Relaxed crystal structures

YSbTe (Pnma), relaxed in r2SCAN+rVV10:
{"group": "Pnma", "cell": {"a": 7.826, "b": 4.217, "c": 10.258}, "sites": [["Y", "4c", 0.224, 0.25, 0.1605], ["Sb", "4c", 0.1123, 0.25, 0.4571], ["Te", "4c", 0.0783, 0.25, 0.8474]]}

LaSbTe (Pnma), relaxed in r2SCAN+rVV10:
{"group": "Pnma", "cell": {"a": 8.107, "b": 4.368, "c": 10.693}, "sites": [["La", "4c", 0.2145, 0.25, 0.1569], ["Sb", "4c", 0.1037, 0.25, 0.4575], ["Te", "4c", 0.0891, 0.25, 0.8442]]}

LaBiTe (Pnma), relaxed in r2SCAN+rVV10:
{"group": "Pnma", "cell": {"a": 8.132, "b": 4.444, "c": 10.907}, "sites": [["La", "4c", 0.2124, 0.25, 0.1555], ["Bi", "4c", 0.1118, 0.25, 0.4554], ["Te", "4c", 0.0871, 0.25, 0.8405]]}

YBiTe (Pnma), relaxed in r2SCAN+rVV10:
{"group": "Pnma", "cell": {"a": 7.885, "b": 4.285, "c": 10.52}, "sites": [["Y", "4c", 0.2236, 0.25, 0.1602], ["Bi", "4c", 0.1206, 0.25, 0.4555], ["Te", "4c", 0.074, 0.25, 0.8431]]}

YSbTe (Pnma), relaxed in r2SCANh:
{"group": "Pnma", "cell": {"a": 7.847, "b": 4.223, "c": 10.286}, "sites": [["Y", "4c", 0.2234, 0.25, 0.161], ["Sb", "4c", 0.1109, 0.25, 0.4576], ["Te", "4c", 0.0784, 0.25, 0.8474]]}
